Relaxed surfaces of InOTi3 (Pm-3m)

Miller indices refer to the conventional cell with roughly a = 4.2 Å. A slab's termination, or an adsorbate's site, needn't be the most stable one. Unless it was free, the lattice is the bulk crystal's, which may come from another functional.

A (100) slab (2 In, 2 O and 6 Ti atoms, net moment 0.4 μB), relaxed in RPBE with the first 5 atoms held:
10
Lattice="4.2494 0 0 0 4.2494 0 0 0 21.0741" pbc="T T F"
In 0 0 5.963
Ti 2.125 2.125 6.177
Ti 2.125 0 8.225
Ti 0 2.125 8.225
O 2.125 2.125 8.225
In 0 0 10.27
Ti 2.125 2.125 10.341
Ti 2.125 0 12.199
Ti 0 2.125 12.199
O 2.125 2.125 12.583

A (100) slab (2 In, 2 O and 6 Ti atoms, net moment 0.7 μB), relaxed in RPBE with the first 5 atoms held:
10
Lattice="4.2494 0 0 0 4.2494 0 0 0 21.0741" pbc="T T F"
O 2.125 2.125 5.951
Ti 2.125 0 6.321
Ti 0 2.125 6.321
In 0 0 8.225
Ti 2.125 2.125 8.225
Ti 2.125 0 10.332
Ti 0 2.125 10.332
O 2.125 2.125 10.3
Ti 2.125 2.125 12.355
In 0 0 12.584

A (100) slab with H added as an adsorbate (1 H, 4 In, 4 O and 12 Ti atoms, net moment 1.4 μB), relaxed in RPBE with the first 10 atoms held:
21
Lattice="4.2494 4.2494 0 -4.2494 4.2494 0 0 0 21.0741" pbc="T T F"
In 0 0 5.963
In 0 4.249 5.963
Ti -2.125 2.125 6.177
Ti 2.125 2.125 6.177
O -2.125 2.125 8.225
Ti 0 2.125 8.225
O 2.125 2.125 8.225
Ti -2.125 4.249 8.225
Ti 2.125 4.249 8.225
Ti 0 6.374 8.225
In -0.001 0.001 10.21
Ti -2.126 2.126 10.346
Ti 2.123 2.126 10.345
In -0.001 4.251 10.293
Ti -0.007 2.099 12.215
Ti -2.156 4.256 12.211
Ti 2.15 4.256 12.215
Ti -0.007 6.405 12.211
O -2.133 2.133 12.586
O 2.121 2.128 12.585
H -0.012 0.012 12.981

A (100) slab with OH added as an adsorbate (1 H, 4 In, 5 O and 12 Ti atoms, net moment 1 μB), relaxed in RPBE with the first 10 atoms held:
22
Lattice="4.2494 4.2494 0 -4.2494 4.2494 0 0 0 21.0741" pbc="T T F"
In 0 0 5.963
In 0 4.249 5.963
Ti -2.125 2.125 6.177
Ti 2.125 2.125 6.177
O -2.125 2.125 8.225
Ti 0 2.125 8.225
O 2.125 2.125 8.225
Ti -2.125 4.249 8.225
Ti 2.125 4.249 8.225
Ti 0 6.374 8.225
In -0.001 0.001 10.2
In 0 4.25 10.277
Ti -2.125 2.126 10.356
Ti 2.124 2.126 10.356
Ti -0.003 2.111 12.195
Ti -2.141 4.254 12.193
Ti 2.138 4.254 12.195
Ti -0.002 6.391 12.192
O -2.128 2.128 12.614
O 2.125 2.127 12.614
O -0.003 0.004 13.29
H -0.005 0.006 14.267
